Relaxed structures: P63/mmc BN(0001) on Fm-3m CaF2(111)

7 cells of BN(0001) on 3 of CaF2(111), with [5-4-10] along [1-21]; the film is strained by +0.4% and +0.4% in the plane and +0.5% along its normal. The learned potential PET-MAD placed the film on the substrate, for up to three pairs of terminations. DFT then relaxed up to 6 Å on each side of the interface, with the rest of the substrate held and the rest of the film rigid, and the same atoms of each slab alone.

The strained slab of P63/mmc BN(0001) alone (42 B and 42 N atoms), relaxed in r2SCAN+rVV10:
84
Lattice="0 6.6465 0 -5.7561 -3.3233 0 0 0 30.24" pbc="T T F"
N -4.503 -1.231 6.778
N -2.036 -0.756 6.778
B -3.406 -0.281 6.779
B -0.939 0.193 6.779
N -3.681 1.143 6.779
B -5.051 1.617 6.779
N -1.214 1.617 6.778
B -2.584 2.092 6.779
B -0.117 2.567 6.779
N -5.325 3.042 6.779
N -2.858 3.517 6.778
B -4.229 3.991 6.779
N -0.391 3.991 6.779
B -1.762 4.466 6.78
B -4.518 -1.242 10.121
B -2.051 -0.768 10.121
N -3.422 -0.293 10.121
N -0.955 0.182 10.121
B -3.696 1.131 10.121
N -5.067 1.606 10.121
B -1.229 1.606 10.121
N -2.6 2.081 10.121
N -0.133 2.556 10.121
B -5.34 3.03 10.12
B -2.873 3.505 10.122
N -4.244 3.98 10.121
B -0.407 3.98 10.121
N -1.777 4.455 10.121
N -4.515 -1.236 13.492
N -2.048 -0.761 13.492
B -3.419 -0.286 13.492
B -0.952 0.189 13.492
N -3.693 1.138 13.492
B -5.063 1.613 13.492
N -1.226 1.613 13.492
B -2.597 2.087 13.492
B -0.13 2.562 13.492
N -5.338 3.037 13.492
N -2.871 3.512 13.492
B -4.241 3.987 13.492
N -0.404 3.986 13.492
B -1.774 4.461 13.492
B -4.515 -1.236 16.744
B -2.048 -0.761 16.744
N -3.419 -0.286 16.744
N -0.952 0.189 16.744
B -3.693 1.138 16.744
N -5.063 1.613 16.744
B -1.226 1.613 16.744
N -2.597 2.087 16.744
N -0.13 2.562 16.744
B -5.338 3.037 16.744
B -2.871 3.512 16.744
N -4.241 3.987 16.744
B -0.404 3.986 16.744
N -1.774 4.461 16.744
N -4.512 -1.238 20.11
N -2.045 -0.763 20.11
B -3.416 -0.289 20.11
B -0.949 0.186 20.11
N -3.69 1.136 20.11
B -5.06 1.61 20.11
N -1.223 1.611 20.11
B -2.593 2.085 20.11
B -0.127 2.56 20.11
N -5.335 3.035 20.11
N -2.868 3.51 20.11
B -4.238 3.984 20.11
N -0.401 3.985 20.11
B -1.771 4.459 20.11
B -4.516 -1.251 23.462
B -2.049 -0.776 23.462
N -3.42 -0.301 23.46
N -0.953 0.173 23.46
B -3.694 1.123 23.462
N -5.064 1.598 23.46
B -1.227 1.597 23.462
N -2.597 2.072 23.46
N -0.13 2.547 23.46
B -5.338 3.022 23.462
B -2.872 3.496 23.462
N -4.242 3.971 23.46
B -0.405 3.971 23.462
N -1.775 4.446 23.46
